Relaxed structures: P63/mmc InSe(0001) on I-42d MgGeAs2(110)

10 cells of InSe(0001) on 3 of MgGeAs2(110), with [1-100] along [1-11]; the film is strained by +3.1% and −3.6% in the plane and +0.1% along its normal. The learned potential PET-MAD placed the film on the substrate, for up to three pairs of terminations. DFT then relaxed up to 6 Å on each side of the interface, with the rest of the substrate held and the rest of the film rigid, and the same atoms of each slab alone.

The interface (66 As, 33 Ge, 60 In, 33 Mg and 60 Se atoms), relaxed in r2SCAN+rVV10:
252
Lattice="6.9503 0 0 1.3506 20.0849 0 0 0 60.48" pbc="T T F"
As 2.468 0.635 6.717
As 0.602 7.33 6.717
As 5.685 14.025 6.717
As 5.219 4.189 7.087
As 3.353 10.884 7.087
As 1.486 17.579 7.087
Mg 2.816 3.087 7.491
Mg 0.949 9.782 7.491
Mg 6.033 16.477 7.491
Ge 5.572 6.536 7.582
Ge 3.706 13.231 7.582
Ge 1.839 19.926 7.582
Mg 3.424 0.009 9.113
As 5.889 0.876 9.094
Mg 1.557 6.704 9.113
As 4.022 7.571 9.094
Mg 6.641 13.399 9.113
As 2.155 14.266 9.094
Ge 6.039 3.312 9.209
Ge 4.172 10.007 9.209
Ge 2.306 16.702 9.209
As 1.388 4.115 9.377
As 6.471 10.809 9.377
As 4.605 17.505 9.377
As 4.881 4.086 11.229
As 3.015 10.781 11.229
As 8.099 17.476 11.229
Mg 5.074 6.686 11.345
Mg 3.208 13.381 11.345
Mg 8.292 20.076 11.345
As 2.451 0.913 11.413
Ge 2.564 3.351 11.355
As 0.585 7.608 11.413
Ge 0.697 10.046 11.355
As 5.668 14.303 11.413
Ge 5.781 16.741 11.355
As 1.503 4.267 13.339
As 6.586 10.962 13.339
As 4.72 17.657 13.339
Ge 3.475 0 13.443
Mg 6.017 3.347 13.443
Ge 1.609 6.695 13.443
Mg 4.151 10.042 13.443
Ge 6.692 13.39 13.443
Mg 2.284 16.737 13.443
As 5.785 0.754 13.547
As 3.919 7.449 13.547
As 2.052 14.144 13.547
As 2.31 0.754 15.441
As 7.394 7.449 15.441
As 5.527 14.144 15.441
Ge 0 0 15.545
Mg 2.542 3.347 15.545
Ge 5.084 6.695 15.545
Mg 0.675 10.042 15.545
Ge 3.217 13.39 15.545
Mg 5.759 16.737 15.545
As 4.978 4.267 15.649
As 3.111 10.962 15.649
As 1.245 17.657 15.649
As 5.911 0.92 17.542
As 4.044 7.614 17.542
As 2.178 14.309 17.542
Mg 3.475 0 17.646
Ge 6.017 3.347 17.646
Mg 1.609 6.695 17.646
Ge 4.151 10.042 17.646
Mg 6.692 13.39 17.646
Ge 2.284 16.737 17.646
As 1.377 4.102 17.75
As 6.461 10.797 17.75
As 4.594 17.492 17.75
As 4.852 4.102 19.644
As 2.986 10.797 19.644
As 8.069 17.492 19.644
Mg 0 0 19.748
Ge 2.542 3.347 19.748
Mg 5.084 6.695 19.748
Ge 0.675 10.042 19.748
Mg 3.217 13.39 19.748
Ge 5.759 16.737 19.748
As 2.436 0.92 19.852
As 0.569 7.614 19.852
As 5.653 14.309 19.852
As 1.503 4.267 21.746
As 6.586 10.962 21.746
As 4.72 17.657 21.746
Ge 3.475 0 21.849
Mg 6.017 3.347 21.849
Ge 1.609 6.695 21.849
Mg 4.151 10.042 21.849
Ge 6.692 13.39 21.849
Mg 2.284 16.737 21.849
As 5.785 0.754 21.953
As 3.919 7.449 21.953
As 2.052 14.144 21.953
As 2.316 0.747 23.867
Mg 2.541 3.359 23.95
Ge 5.082 6.667 23.929
As 7.39 7.443 23.855
Ge 3.224 13.371 23.927
As 5.536 14.133 23.862
Mg 5.769 16.752 23.946
Ge 1.351 20.073 23.939
Mg 7.609 10.06 23.958
As 4.997 4.239 24.071
As 3.113 10.942 24.052
As 1.268 17.646 24.052
As 5.907 0.904 25.934
As 4.029 7.584 25.91
As 2.191 14.303 25.909
Ge 6.034 3.333 26.091
Mg 1.561 6.762 26.13
Ge 4.151 10.009 26.052
Mg 6.685 13.47 26.139
Ge 2.327 16.736 26.05
Mg 3.433 0.096 26.169
As 1.383 4.149 26.195
As 6.444 10.844 26.207
As 4.626 17.559 26.188
Ge 2.795 2.938 27.691
Ge 0.908 9.586 27.664
Ge 6.038 16.328 27.675
Mg 3.504 13.175 27.831
Mg 5.302 6.504 27.892
Mg 1.597 19.923 27.919
As 4.977 3.87 28.22
As 3.085 10.541 28.17
As 1.282 17.264 28.177
As 0.694 7.464 28.522
As 5.813 14.207 28.523
As 2.577 0.827 28.57
Se 6.581 1.088 31.447
Se 3.258 3.146 31.513
Se 6.873 5.134 31.477
Se 3.564 7.154 31.46
Se 7.423 13.153 31.522
Se 4.028 15.17 31.529
Se 4.308 19.147 31.518
Se 7.152 9.195 31.565
Se 3.81 11.183 31.554
Se 7.626 17.172 31.566
In 4.261 1.042 32.739
In 0.922 3.053 32.748
In 1.232 7.083 32.74
In 4.559 5.095 32.775
In 4.823 9.096 32.792
In 1.494 11.131 32.837
In 5.103 13.13 32.797
In 1.726 15.105 32.807
In 5.309 17.106 32.825
In 1.987 19.131 32.788
In 4.275 1.055 35.551
In 0.928 3.061 35.558
In 4.546 5.078 35.567
In 1.21 7.082 35.55
In 4.809 9.088 35.575
In 1.477 11.099 35.594
In 5.088 13.111 35.575
In 1.741 15.113 35.58
In 5.35 17.118 35.59
In 2.013 19.135 35.573
Se 6.594 1.114 36.839
Se 3.254 3.122 36.839
Se 6.864 5.131 36.839
Se 3.524 7.139 36.839
Se 7.134 9.148 36.839
Se 3.794 11.156 36.839
Se 7.404 13.165 36.839
Se 4.064 15.173 36.839
Se 7.674 17.182 36.839
Se 4.334 19.19 36.839
Se 4.272 1.037 39.97
Se 0.932 3.046 39.97
Se 4.542 5.054 39.97
Se 1.202 7.063 39.97
Se 4.812 9.071 39.97
Se 1.472 11.08 39.97
Se 5.082 13.088 39.97
Se 1.742 15.097 39.97
Se 5.352 17.105 39.97
Se 2.012 19.113 39.97
In 6.592 1.094 41.241
In 3.251 3.102 41.241
In 6.862 5.111 41.241
In 3.522 7.119 41.241
In 7.132 9.128 41.241
In 3.792 11.136 41.241
In 7.402 13.145 41.241
In 4.062 15.153 41.241
In 7.672 17.162 41.241
In 4.332 19.17 41.241
In 6.593 1.09 44.034
In 3.253 3.099 44.034
In 6.863 5.107 44.034
In 3.523 7.116 44.034
In 7.133 9.124 44.034
In 3.793 11.133 44.034
In 7.404 13.141 44.034
In 4.063 15.15 44.034
In 7.674 17.158 44.034
In 4.333 19.167 44.034
Se 4.273 1.034 45.303
Se 0.933 3.042 45.303
Se 4.543 5.051 45.303
Se 1.203 7.059 45.303
Se 4.813 9.068 45.303
Se 1.473 11.076 45.303
Se 5.083 13.085 45.303
Se 1.743 15.093 45.303
Se 5.354 17.102 45.303
Se 2.013 19.11 45.303
Se 6.594 1.109 48.437
Se 3.254 3.118 48.437
Se 6.864 5.126 48.437
Se 3.524 7.135 48.437
Se 7.134 9.143 48.437
Se 3.794 11.152 48.437
Se 7.404 13.16 48.437
Se 4.064 15.169 48.437
Se 7.674 17.177 48.437
Se 4.334 19.185 48.437
In 4.274 1.053 49.704
In 0.933 3.061 49.704
In 4.544 5.07 49.704
In 1.204 7.078 49.704
In 4.814 9.087 49.704
In 1.474 11.095 49.704
In 5.084 13.104 49.704
In 1.744 15.112 49.704
In 5.354 17.121 49.704
In 2.014 19.129 49.704
In 4.268 1.066 52.5
In 0.928 3.075 52.5
In 4.538 5.083 52.5
In 1.198 7.092 52.5
In 4.808 9.1 52.5
In 1.468 11.109 52.5
In 5.078 13.117 52.5
In 1.738 15.126 52.5
In 5.348 17.134 52.5
In 2.008 19.143 52.5
Se 6.586 1.124 53.771
Se 3.246 3.132 53.771
Se 6.856 5.141 53.771
Se 3.516 7.149 53.771
Se 7.126 9.158 53.771
Se 3.786 11.166 53.771
Se 7.396 13.175 53.771
Se 4.056 15.183 53.771
Se 7.667 17.192 53.771
Se 4.326 19.2 53.771

The strained slab of P63/mmc InSe(0001) alone (60 In and 60 Se atoms), relaxed in r2SCAN+rVV10:
120
Lattice="6.9503 0 0 1.3506 20.0849 0 0 0 35.84" pbc="T T F"
Se 6.594 1.116 6.787
Se 3.254 3.125 6.787
Se 6.864 5.133 6.787
Se 3.524 7.142 6.787
Se 7.134 9.15 6.787
Se 3.794 11.159 6.787
Se 7.404 13.167 6.787
Se 4.064 15.176 6.787
Se 7.674 17.184 6.787
Se 4.334 19.193 6.787
In 4.274 1.06 8.059
In 0.934 3.068 8.059
In 4.544 5.077 8.059
In 1.204 7.085 8.059
In 4.814 9.094 8.059
In 1.474 11.102 8.059
In 5.085 13.111 8.059
In 1.744 15.119 8.059
In 5.355 17.128 8.059
In 2.014 19.136 8.059
In 4.274 1.052 10.853
In 0.934 3.061 10.853
In 4.544 5.069 10.853
In 1.204 7.078 10.853
In 4.814 9.086 10.853
In 1.474 11.095 10.853
In 5.084 13.103 10.853
In 1.744 15.112 10.853
In 5.354 17.12 10.853
In 2.014 19.129 10.853
Se 6.594 1.112 12.121
Se 3.254 3.12 12.121
Se 6.864 5.129 12.121
Se 3.524 7.137 12.121
Se 7.134 9.146 12.121
Se 3.794 11.154 12.121
Se 7.404 13.163 12.121
Se 4.064 15.171 12.121
Se 7.674 17.18 12.121
Se 4.334 19.188 12.121
Se 4.272 1.035 15.252
Se 0.932 3.043 15.252
Se 4.542 5.052 15.252
Se 1.202 7.06 15.252
Se 4.812 9.069 15.252
Se 1.472 11.077 15.252
Se 5.082 13.086 15.252
Se 1.742 15.094 15.252
Se 5.352 17.103 15.252
Se 2.012 19.111 15.252
In 6.592 1.091 16.523
In 3.252 3.1 16.523
In 6.862 5.108 16.523
In 3.522 7.117 16.523
In 7.132 9.125 16.523
In 3.792 11.134 16.523
In 7.402 13.142 16.523
In 4.062 15.151 16.523
In 7.672 17.159 16.523
In 4.332 19.168 16.523
In 6.593 1.088 19.316
In 3.253 3.096 19.316
In 6.863 5.105 19.316
In 3.523 7.113 19.316
In 7.133 9.122 19.316
In 3.793 11.13 19.316
In 7.404 13.139 19.316
In 4.064 15.147 19.316
In 7.674 17.156 19.316
In 4.334 19.164 19.316
Se 4.273 1.032 20.585
Se 0.933 3.04 20.585
Se 4.543 5.049 20.585
Se 1.203 7.057 20.585
Se 4.813 9.066 20.585
Se 1.473 11.074 20.585
Se 5.083 13.083 20.585
Se 1.743 15.091 20.585
Se 5.354 17.1 20.585
Se 2.013 19.108 20.585
Se 6.594 1.107 23.719
Se 3.254 3.115 23.719
Se 6.864 5.124 23.719
Se 3.524 7.132 23.719
Se 7.134 9.141 23.719
Se 3.794 11.149 23.719
Se 7.404 13.158 23.719
Se 4.064 15.166 23.719
Se 7.674 17.175 23.719
Se 4.334 19.183 23.719
In 4.274 1.05 24.987
In 0.933 3.059 24.987
In 4.544 5.067 24.987
In 1.204 7.076 24.987
In 4.814 9.085 24.987
In 1.474 11.093 24.987
In 5.084 13.101 24.987
In 1.744 15.11 24.987
In 5.354 17.119 24.987
In 2.014 19.127 24.987
In 4.268 1.064 27.782
In 0.928 3.072 27.782
In 4.538 5.081 27.782
In 1.198 7.09 27.782
In 4.808 9.098 27.782
In 1.468 11.107 27.782
In 5.078 13.115 27.782
In 1.738 15.123 27.782
In 5.348 17.132 27.782
In 2.008 19.14 27.782
Se 6.586 1.122 29.053
Se 3.246 3.13 29.053
Se 6.856 5.139 29.053
Se 3.516 7.147 29.053
Se 7.126 9.156 29.053
Se 3.786 11.164 29.053
Se 7.396 13.173 29.053
Se 4.056 15.181 29.053
Se 7.667 17.19 29.053
Se 4.327 19.198 29.053
